Relaxed structures from a DFT study of HfBr4 adsorbed on Ru(0001), with a quarter layer of O in hcp hollows (2×2)

They can include metastable forms and reference structures, such as a clean host or a free molecule. Learned potentials proposed many of the starting structures, and made any amorphous part.

A slab (Br4HfO4Ru64), relaxed in r2SCAN+rVV10 with the first 32 atoms held:
73
Lattice="10.788 0 0 -5.394 9.3427 0 0 0 28" pbc="T T F"
Ru 0 1.557 5
Ru 2.697 1.557 5
Ru 5.394 1.557 5
Ru 8.091 1.557 5
Ru -1.349 3.893 5
Ru 1.349 3.893 5
Ru 4.045 3.893 5
Ru 6.743 3.893 5
Ru -2.697 6.229 5
Ru 0 6.229 5
Ru 2.697 6.229 5
Ru 5.394 6.229 5
Ru -4.045 8.564 5
Ru -1.349 8.564 5
Ru 1.349 8.564 5
Ru 4.045 8.564 5
Ru 1.349 0.779 7.126
Ru 4.045 0.779 7.126
Ru 6.743 0.779 7.126
Ru 9.44 0.779 7.126
Ru 0 3.114 7.126
Ru 2.697 3.114 7.126
Ru 5.394 3.114 7.126
Ru 8.091 3.114 7.126
Ru -1.349 5.45 7.126
Ru 1.349 5.45 7.126
Ru 4.045 5.45 7.126
Ru 6.743 5.45 7.126
Ru -2.697 7.786 7.126
Ru 0 7.786 7.126
Ru 2.697 7.786 7.126
Ru 5.394 7.786 7.126
Ru 0.009 1.556 9.213
Ru 5.397 1.56 9.231
Ru 6.72 3.893 9.249
Ru -2.684 6.23 9.197
Ru 2.705 6.221 9.233
Ru 2.7 1.529 9.28
Ru 8.098 1.538 9.276
Ru -1.324 3.902 9.261
Ru 1.327 3.905 9.277
Ru 4.07 3.902 9.283
Ru 0.012 6.201 9.255
Ru 5.388 6.206 9.252
Ru -4.022 8.574 9.263
Ru -1.366 8.582 9.253
Ru 1.373 8.575 9.267
Ru 4.034 8.576 9.274
Ru 3.959 0.714 11.35
Ru 6.834 0.709 11.347
Ru 9.368 0.736 11.349
Ru 2.681 3.105 11.279
Ru 8.094 3.133 11.312
Ru -1.282 5.42 11.339
Ru 6.736 5.443 11.26
Ru -2.688 7.85 11.335
Ru -0.012 7.777 11.257
Ru 5.412 7.777 11.312
Ru 2.685 7.89 11.342
Ru 1.437 0.728 11.356
Ru 0.001 3.209 11.353
Ru 5.382 3.172 11.387
Ru 1.247 5.407 11.351
Ru 4.1 5.408 11.387
O 5.403 1.467 12.46
O 0.021 1.564 12.472
O 2.628 6.269 12.461
O -2.691 6.225 12.724
Br 8.104 3.153 13.906
Br 4.468 4.129 13.864
Br 5.432 7.776 13.908
Hf 6.758 5.459 13.988
Br -3.256 5.911 16.307

A slab (Br4HfO4Ru64), relaxed in r2SCAN+rVV10 with the first 32 atoms held:
73
Lattice="10.788 0 0 -5.394 9.3427 0 0 0 28" pbc="T T F"
Ru 0 1.557 5
Ru 2.697 1.557 5
Ru 5.394 1.557 5
Ru 8.091 1.557 5
Ru -1.349 3.893 5
Ru 1.349 3.893 5
Ru 4.045 3.893 5
Ru 6.743 3.893 5
Ru -2.697 6.229 5
Ru 0 6.229 5
Ru 2.697 6.229 5
Ru 5.394 6.229 5
Ru -4.045 8.564 5
Ru -1.349 8.564 5
Ru 1.349 8.564 5
Ru 4.045 8.564 5
Ru 1.349 0.779 7.126
Ru 4.045 0.779 7.126
Ru 6.743 0.779 7.126
Ru 9.44 0.779 7.126
Ru 0 3.114 7.126
Ru 2.697 3.114 7.126
Ru 5.394 3.114 7.126
Ru 8.091 3.114 7.126
Ru -1.349 5.45 7.126
Ru 1.349 5.45 7.126
Ru 4.045 5.45 7.126
Ru 6.743 5.45 7.126
Ru -2.697 7.786 7.126
Ru 0 7.786 7.126
Ru 2.697 7.786 7.126
Ru 5.394 7.786 7.126
Ru 5.399 1.546 9.197
Ru 0.006 1.551 9.213
Ru 6.731 3.912 9.249
Ru -2.698 6.225 9.231
Ru 2.708 6.226 9.233
Ru 2.701 1.532 9.263
Ru 8.096 1.531 9.261
Ru -1.328 3.897 9.276
Ru 1.332 3.897 9.274
Ru 4.062 3.909 9.251
Ru 0.004 6.202 9.267
Ru 5.399 6.203 9.283
Ru -4.019 8.575 9.28
Ru -1.373 8.571 9.254
Ru 1.378 8.568 9.255
Ru 4.024 8.577 9.277
Ru 3.995 0.739 11.336
Ru 6.801 0.736 11.339
Ru 2.714 3.104 11.312
Ru 5.397 3.123 11.26
Ru 8.076 3.103 11.312
Ru 0.002 3.197 11.348
Ru -1.242 5.406 11.346
Ru 1.252 5.408 11.342
Ru 0.002 7.801 11.258
Ru 5.394 7.805 11.279
Ru -2.684 7.894 11.35
Ru 1.436 0.728 11.356
Ru 9.358 0.731 11.353
Ru 4.109 5.425 11.386
Ru 6.686 5.432 11.388
Ru 2.684 7.896 11.351
O 0.004 1.536 12.472
O -2.614 6.267 12.46
O 2.627 6.268 12.46
O 5.401 1.554 12.725
Br 2.728 3.09 13.906
Br 8.067 3.087 13.907
Br 5.403 5.745 13.86
Hf 5.398 3.096 13.988
Br 5.394 2.193 16.304

A slab (O4Ru64), relaxed in r2SCAN+rVV10 with the first 32 atoms held:
68
Lattice="10.788 0 0 -5.394 9.3427 0 0 0 24" pbc="T T F"
Ru 0 1.557 5
Ru 2.697 1.557 5
Ru 5.394 1.557 5
Ru 8.091 1.557 5
Ru -1.349 3.893 5
Ru 1.349 3.893 5
Ru 4.045 3.893 5
Ru 6.743 3.893 5
Ru -2.697 6.229 5
Ru 0 6.229 5
Ru 2.697 6.229 5
Ru 5.394 6.229 5
Ru -4.045 8.564 5
Ru -1.349 8.564 5
Ru 1.349 8.564 5
Ru 4.045 8.564 5
Ru 1.349 0.779 7.126
Ru 4.045 0.779 7.126
Ru 6.743 0.779 7.126
Ru 9.44 0.779 7.126
Ru 0 3.114 7.126
Ru 2.697 3.114 7.126
Ru 5.394 3.114 7.126
Ru 8.091 3.114 7.126
Ru -1.349 5.45 7.126
Ru 1.349 5.45 7.126
Ru 4.045 5.45 7.126
Ru 6.743 5.45 7.126
Ru -2.697 7.786 7.126
Ru 0 7.786 7.126
Ru 2.697 7.786 7.126
Ru 5.394 7.786 7.126
Ru 0.005 1.553 9.21
Ru 6.729 3.909 9.245
Ru -2.693 6.226 9.211
Ru 2.713 6.236 9.226
Ru 1.368 8.562 9.218
Ru 2.682 1.545 9.254
Ru 8.092 1.532 9.265
Ru 5.41 1.554 9.258
Ru -1.329 3.901 9.276
Ru 1.335 3.89 9.269
Ru 4.061 3.902 9.252
Ru -0.006 6.218 9.287
Ru 5.401 6.198 9.275
Ru -4.021 8.571 9.274
Ru -1.362 8.559 9.258
Ru 4.014 8.572 9.282
Ru 3.986 0.791 11.286
Ru 9.411 0.761 11.341
Ru 2.74 3.093 11.272
Ru 5.405 3.129 11.299
Ru 8.041 3.078 11.274
Ru -0.033 7.806 11.338
Ru 5.375 7.782 11.272
Ru 1.428 0.723 11.36
Ru 6.757 0.856 11.362
Ru -0.008 3.205 11.367
Ru -1.26 5.412 11.369
Ru 1.286 5.382 11.362
Ru 4.126 5.399 11.359
Ru 6.669 5.406 11.361
Ru 2.736 7.83 11.406
Ru -2.687 7.872 11.355
O 0.021 1.563 12.497
O 2.706 6.127 12.521
O -2.688 6.226 12.487
O 1.274 8.627 12.557

A slab (Br4HfO4Ru64), relaxed in rev-vdW-DF2 with the first 32 atoms held:
73
Lattice="10.8452 0 0 -5.4226 9.3922 0 0 0 28.1484" pbc="T T F"
Ru 0 1.565 5.027
Ru 2.711 1.565 5.027
Ru 5.423 1.565 5.027
Ru 8.134 1.565 5.027
Ru -1.356 3.914 5.027
Ru 1.356 3.914 5.027
Ru 4.066 3.914 5.027
Ru 6.779 3.914 5.027
Ru -2.711 6.262 5.027
Ru 0 6.262 5.027
Ru 2.711 6.262 5.027
Ru 5.423 6.262 5.027
Ru -4.066 8.609 5.027
Ru -1.356 8.609 5.027
Ru 1.356 8.609 5.027
Ru 4.066 8.609 5.027
Ru 1.356 0.783 7.164
Ru 4.066 0.783 7.164
Ru 6.779 0.783 7.164
Ru 9.49 0.783 7.164
Ru 0 3.131 7.164
Ru 2.711 3.131 7.164
Ru 5.423 3.131 7.164
Ru 8.134 3.131 7.164
Ru -1.356 5.479 7.164
Ru 1.356 5.479 7.164
Ru 4.066 5.479 7.164
Ru 6.779 5.479 7.164
Ru -2.711 7.827 7.164
Ru 0 7.827 7.164
Ru 2.711 7.827 7.164
Ru 5.423 7.827 7.164
Ru 0.006 1.557 9.284
Ru 2.703 1.562 9.288
Ru 5.433 1.572 9.299
Ru 8.152 1.559 9.3
Ru -1.348 3.917 9.342
Ru 1.334 3.926 9.334
Ru 4.075 3.923 9.291
Ru 6.765 3.92 9.316
Ru -0.005 6.243 9.341
Ru 5.433 6.236 9.309
Ru -2.713 6.258 9.29
Ru 2.718 6.26 9.268
Ru -4.044 8.614 9.319
Ru -1.363 8.599 9.293
Ru 1.373 8.594 9.259
Ru 4.053 8.626 9.303
Ru 6.814 0.708 11.337
Ru 4.014 0.766 11.328
Ru 5.413 7.821 11.324
Ru 9.423 0.725 11.396
Ru 1.388 0.764 11.403
Ru 2.735 3.143 11.351
Ru 8.088 3.093 11.389
Ru -0.01 3.224 11.427
Ru 5.388 3.184 11.402
Ru -1.279 5.428 11.434
Ru 1.269 5.438 11.422
Ru 6.699 5.449 11.4
Ru 4.148 5.468 11.392
Ru -2.713 7.87 11.425
Ru 0.044 7.894 11.363
Ru 2.744 7.907 11.38
O 2.697 6.279 12.537
O -0.042 1.587 12.557
O -2.713 6.195 12.561
O 0.781 9.003 13.086
Br 2.994 0.056 13.619
Br 3.992 3.467 13.69
Hf 5.668 1.297 13.863
Br 7.847 2.802 13.997
Br 5.532 0.884 16.33

A slab (Br4HfO4Ru64), relaxed in vdW-DF2 with the first 32 atoms held:
73
Lattice="11.1785 0 0 -5.5893 9.6809 0 0 0 29.0136" pbc="T T F"
Ru 0 1.613 5.181
Ru 2.795 1.613 5.181
Ru 5.589 1.613 5.181
Ru 8.384 1.613 5.181
Ru -1.398 4.034 5.181
Ru 1.398 4.034 5.181
Ru 4.191 4.034 5.181
Ru 6.987 4.034 5.181
Ru -2.795 6.455 5.181
Ru 0 6.455 5.181
Ru 2.795 6.455 5.181
Ru 5.589 6.455 5.181
Ru -4.191 8.874 5.181
Ru -1.398 8.874 5.181
Ru 1.398 8.874 5.181
Ru 4.191 8.874 5.181
Ru 1.398 0.807 7.384
Ru 4.191 0.807 7.384
Ru 6.987 0.807 7.384
Ru 9.782 0.807 7.384
Ru 0 3.227 7.384
Ru 2.795 3.227 7.384
Ru 5.589 3.227 7.384
Ru 8.384 3.227 7.384
Ru -1.398 5.647 7.384
Ru 1.398 5.647 7.384
Ru 4.191 5.647 7.384
Ru 6.987 5.647 7.384
Ru -2.795 8.068 7.384
Ru 0 8.068 7.384
Ru 2.795 8.068 7.384
Ru 5.589 8.068 7.384
Ru 2.803 6.452 9.548
Ru 0.007 1.601 9.55
Ru 2.787 1.605 9.58
Ru 5.592 1.616 9.602
Ru 8.399 1.61 9.587
Ru -1.389 4.039 9.639
Ru 1.377 4.046 9.63
Ru 4.207 4.045 9.584
Ru 6.975 4.04 9.605
Ru -0.005 6.438 9.643
Ru 5.6 6.423 9.592
Ru -2.798 6.454 9.56
Ru -4.162 8.883 9.593
Ru -1.41 8.868 9.586
Ru 1.419 8.868 9.551
Ru 4.173 8.893 9.589
Ru 7.024 0.737 11.686
Ru 9.703 0.737 11.744
Ru 1.447 0.76 11.732
Ru 4.109 0.774 11.71
Ru 2.819 3.228 11.685
Ru 8.339 3.184 11.736
Ru 5.554 3.282 11.741
Ru 4.283 5.625 11.734
Ru 6.895 5.614 11.75
Ru 0.043 8.133 11.703
Ru 5.588 8.065 11.658
Ru 2.828 8.158 11.731
Ru -0.003 3.332 11.781
Ru -1.308 5.591 11.794
Ru 1.298 5.594 11.784
Ru -2.813 8.132 11.752
O -0.008 1.611 12.883
O -2.8 6.423 12.897
O 2.792 6.457 12.874
O 0.95 9.373 13.523
Br 4.556 3.638 14.308
Br 3.429 0.251 14.393
Br 8.218 2.828 14.461
Hf 5.986 1.23 14.564
Br 6.311 0.628 16.998

A slab (O4Ru64), relaxed in vdW-DF2 with the first 32 atoms held:
68
Lattice="11.1785 0 0 -5.5893 9.6809 0 0 0 29.0136" pbc="T T F"
Ru 0 1.613 5.181
Ru 2.795 1.613 5.181
Ru 5.589 1.613 5.181
Ru 8.384 1.613 5.181
Ru -1.398 4.034 5.181
Ru 1.398 4.034 5.181
Ru 4.191 4.034 5.181
Ru 6.987 4.034 5.181
Ru -2.795 6.455 5.181
Ru 0 6.455 5.181
Ru 2.795 6.455 5.181
Ru 5.589 6.455 5.181
Ru -4.191 8.874 5.181
Ru -1.398 8.874 5.181
Ru 1.398 8.874 5.181
Ru 4.191 8.874 5.181
Ru 1.398 0.807 7.384
Ru 4.191 0.807 7.384
Ru 6.987 0.807 7.384
Ru 9.782 0.807 7.384
Ru 0 3.227 7.384
Ru 2.795 3.227 7.384
Ru 5.589 3.227 7.384
Ru 8.384 3.227 7.384
Ru -1.398 5.647 7.384
Ru 1.398 5.647 7.384
Ru 4.191 5.647 7.384
Ru 6.987 5.647 7.384
Ru -2.795 8.068 7.384
Ru 0 8.068 7.384
Ru 2.795 8.068 7.384
Ru 5.589 8.068 7.384
Ru 0.002 1.609 9.536
Ru -2.79 6.452 9.536
Ru 1.417 8.871 9.545
Ru 2.776 1.6 9.585
Ru 5.605 1.61 9.595
Ru 8.382 1.586 9.601
Ru -1.375 4.046 9.615
Ru 1.38 4.032 9.606
Ru 4.209 4.045 9.584
Ru 6.973 4.053 9.578
Ru -0.006 6.443 9.631
Ru 5.597 6.418 9.612
Ru 2.812 6.463 9.556
Ru -4.164 8.883 9.611
Ru -1.412 8.867 9.593
Ru 4.154 8.883 9.619
Ru 4.121 0.824 11.692
Ru 2.846 3.2 11.674
Ru 5.603 3.24 11.706
Ru 8.328 3.188 11.679
Ru 5.566 8.063 11.674
Ru 1.491 0.74 11.776
Ru 9.741 0.782 11.753
Ru 7 0.911 11.779
Ru -0.009 3.33 11.782
Ru -1.294 5.604 11.788
Ru 1.326 5.567 11.779
Ru 4.29 5.584 11.775
Ru 6.899 5.593 11.778
Ru -0.048 8.085 11.754
Ru 2.854 8.116 11.826
Ru -2.78 8.169 11.772
O 0.023 1.618 12.903
O 2.807 6.333 12.935
O -2.786 6.45 12.896
O 1.316 8.948 12.958
